Relaxed surfaces of Zn2SiTe4 (I-4)

Miller indices refer to the conventional cell with roughly a = 5.9 Å, c = 12.0 Å. A slab's termination, or an adsorbate's site, needn't be the most stable one. Unless it was free, the lattice is the bulk crystal's, which may come from another functional.

A (001) slab (6 Si, 24 Te and 12 Zn atoms), relaxed in r2SCAN+rVV10 with the first 24 atoms held:
42
Lattice="5.8644 0 0 0 11.7288 0 0 0 32.0046" pbc="T T F"
Te 4.345 1.294 11.647
Te 1.519 4.57 11.647
Te 4.345 7.159 11.647
Te 1.519 10.435 11.647
Zn 0 2.932 13.045
Zn 0 8.797 13.045
Te 1.638 1.413 14.442
Te 4.226 4.451 14.442
Te 1.638 7.277 14.442
Te 4.226 10.316 14.442
Zn 0 0 16.002
Si 2.932 2.932 16.002
Zn 0 5.864 16.002
Si 2.932 8.797 16.002
Te 4.451 1.638 17.562
Te 1.413 4.226 17.562
Te 4.451 7.502 17.562
Te 1.413 10.091 17.562
Zn 2.932 0 18.96
Zn 2.932 5.864 18.96
Te 1.294 1.519 20.357
Te 4.57 4.345 20.357
Te 1.294 7.384 20.357
Te 4.57 10.21 20.357
Zn 2.932 0 8.446
Te 1.142 1.688 8.528
Te 4.509 4.46 8.454
Te 1.355 7.27 8.454
Te 4.723 10.041 8.528
Si 0 5.865 10.011
Si 0 0 10.116
Zn 3.04 3.106 10.091
Zn 2.826 8.624 10.091
Si 5.789 0.115 21.931
Si 0.074 5.751 21.931
Zn 2.93 8.799 21.875
Zn 2.931 2.934 21.989
Te 4.44 1.393 23.538
Te 1.422 4.472 23.539
Te 4.21 6.989 23.485
Te 1.651 10.605 23.487
Zn 5.864 8.796 23.6

A (110) slab (8 Si, 32 Te and 16 Zn atoms), relaxed in r2SCAN+rVV10:
56
Lattice="8.2935 0 0 0 11.8298 0 0 0 30.847" pbc="T T F"
Te 5.36 1.672 6.581
Te 0.158 6.47 7.46
Si 3.39 1.241 7.994
Zn 6.13 11.794 8.331
Te 0.01 10.584 9.049
Te 3.83 10.744 8.982
Te 8.21 4.26 9.11
Zn 2.201 2.999 9.225
Te 4.41 4.403 9.214
Zn 7.459 8.029 9.181
Te 2.205 7.435 11.027
Te 6.265 1.573 11.066
Si 4.23 5.868 11.185
Si 8.264 0.003 11.303
Zn 0.116 5.751 11.314
Zn 4.028 0.053 11.376
Te 6.254 7.433 11.408
Te 1.898 1.624 11.528
Te 8.152 10.228 13.245
Zn 6.185 3.004 13.324
Te 3.989 4.411 13.257
Zn 2.084 8.798 13.267
Te 4.299 10.248 13.406
Te 0.172 4.294 13.514
Te 2.188 1.559 15.291
Te 6.28 7.447 15.328
Zn 0.037 11.813 15.389
Si 4.165 11.809 15.397
Te 6.16 1.532 15.519
Zn 4.11 5.898 15.458
Si 8.276 5.894 15.45
Te 1.958 7.474 15.556
Te 3.974 10.209 17.333
Te 8.141 4.333 17.441
Zn 6.255 8.919 17.523
Zn 2.063 2.883 17.58
Te 4.288 4.313 17.602
Te 0.157 10.326 17.59
Te 2.249 7.539 19.319
Te 6.186 1.518 19.439
Si 4.177 5.917 19.544
Zn 0.119 5.968 19.471
Zn 4.031 11.666 19.533
Si 8.211 11.783 19.662
Te 1.942 1.52 19.82
Te 6.175 7.488 19.781
Zn 1.946 8.914 21.622
Te 8.03 10.318 21.633
Zn 4.982 2.115 21.666
Te 4.23 10.175 21.737
Te 4.137 4.67 21.798
Te 0.317 4.829 21.865
Zn 6.31 5.879 22.516
Si 0.757 7.156 22.853
Te 3.989 0.555 23.387
Te 7.08 7.587 24.266

A (001) slab (6 Si, 24 Te and 12 Zn atoms), relaxed in r2SCAN+rVV10 with the first 20 atoms held:
42
Lattice="5.8644 0 0 0 11.7288 0 0 0 30.6072" pbc="T T F"
Te 4.345 1.294 11.647
Te 1.519 4.57 11.647
Te 4.345 7.159 11.647
Te 1.519 10.435 11.647
Zn 0 2.932 13.045
Zn 0 8.797 13.045
Te 1.638 1.413 14.442
Te 4.226 4.451 14.442
Te 1.638 7.277 14.442
Te 4.226 10.316 14.442
Zn 0 0 16.002
Si 2.932 2.932 16.002
Zn 0 5.864 16.002
Si 2.932 8.797 16.002
Te 4.451 1.638 17.562
Te 1.413 4.226 17.562
Te 4.451 7.502 17.562
Te 1.413 10.091 17.562
Zn 2.932 0 18.96
Zn 2.932 5.864 18.96
Te 2.226 8.55 7.259
Zn 2.493 11.011 8.087
Te 1.426 1.59 8.505
Te 4.132 4.819 8.492
Te 4.906 10.304 8.55
Zn 2.034 6.574 8.853
Si 0.06 5.913 10.02
Zn 3.147 8.94 9.993
Si 0.11 0.16 10.134
Zn 3.049 3.035 10.098
Te 1.334 1.545 20.273
Te 4.527 4.321 20.278
Te 1.278 7.303 20.493
Te 4.589 10.289 20.489
Zn 2.929 2.932 21.832
Si 0.201 0.035 21.956
Si 5.665 5.829 21.96
Zn 2.935 8.796 22.087
Te 4.865 1.861 23.46
Te 0.988 3.992 23.462
Te 4.256 7.04 23.582
Te 1.623 10.565 23.577

A (101) slab (3 Si, 12 Te and 6 Zn atoms), relaxed in r2SCAN+rVV10 with the first 9 atoms held:
21
Lattice="5.8644 0 0 -2.9322 6.6018 0 0 0 29.4495" pbc="T T F"
Zn 2.932 3.997 11.811
Te 1.294 1.972 12.384
Zn 2.932 0.045 13.125
Te -1.519 4.667 13.972
Si 0 2.695 14.438
Te 4.57 0.622 15.107
Te 1.519 3.518 16.291
Zn 2.932 1.392 17.065
Te -1.638 5.969 17.638
Te 1.293 4.707 7.184
Zn 2.544 2.855 8.413
Te 1.341 0.608 8.56
Si -0.033 5.378 9.165
Te -1.262 3.248 9.923
Te 1.522 6.124 11.076
Zn 0.089 4.112 18.377
Te 4.3 2.074 19.224
Si 0.045 0.117 19.717
Te 1.615 4.677 20.474
Zn 3.089 0.172 20.815
Te 0.981 0.928 21.904

A (103) slab (4 Si, 16 Te and 8 Zn atoms), relaxed in r2SCAN+rVV10 with the first 12 atoms held:
28
Lattice="5.8644 0 0 -2.9322 10.6003 0 0 0 26.5404" pbc="T T F"
Si 2.932 4.168 10.849
Te 1.413 6.112 11.422
Zn 2.932 8.251 11.667
Te 1.294 10.292 11.979
Zn 0 1.734 12.485
Te 4.451 3.964 12.866
Te -1.294 7.77 13.675
Si 0 9.901 14.121
Te 1.413 1.246 14.694
Zn 2.932 3.385 14.939
Te 1.294 5.425 15.251
Zn 2.932 7.468 15.758
Te 1.413 7.047 7.014
Te 4.481 0.483 7.52
Si 2.516 8.926 8.033
Te 4.185 4.551 8.64
Zn -0.292 2.377 8.894
Zn 0.003 6.535 9.227
Te -1.412 8.86 9.563
Te 1.713 1.972 10.398
Te 1.563 9.73 16.1
Te 4.582 2.899 16.92
Si -0.004 5.057 17.446
Zn -0.372 9.309 17.788
Te -1.565 7 17.958
Zn 2.442 2.631 18.503
Te 1.356 0.438 19.076
Te 1.313 4.75 19.481

A (102) slab (5 Si, 20 Te and 10 Zn atoms), relaxed in r2SCAN+rVV10 with the first 7 atoms held:
35
Lattice="5.8644 0 0 0 16.6585 0 0 0 22.8632" pbc="T T F"
Te 4.226 6.298 11.294
Te 4.451 10.662 11.325
Si 0 0.071 11.389
Zn 0 4.236 11.389
Zn 0 8.401 11.389
Te 4.57 14.553 11.37
Te 4.345 2.09 11.569
Te 4.576 6.218 6.613
Te 4.275 14.698 6.876
Te 4.32 2.161 7.105
Te 4.166 10.43 7.161
Si 5.403 4.212 7.7
Zn 5.532 8.306 7.761
Zn 5.458 12.709 7.761
Zn 3.082 14.737 9.12
Te 1.238 0.014 9.172
Te 1.488 4.443 9.201
Zn 2.887 2.055 9.346
Te 1.687 8.233 9.335
Si 2.865 10.483 9.344
Te 1.469 12.548 9.572
Te 1.542 0.335 13.404
Te 1.636 4.142 13.445
Te 1.413 12.567 13.361
Zn 2.914 14.776 13.393
Si 2.912 6.344 13.508
Zn 2.945 10.295 13.461
Te 1.3 8.311 13.713
Si 5.484 12.571 15
Zn 5.501 0.262 15.134
Zn 5.399 4.15 15.089
Te 4.202 6.403 15.588
Te 4.535 10.459 15.605
Te 4.309 14.618 15.733
Te 4.384 2.15 16.247
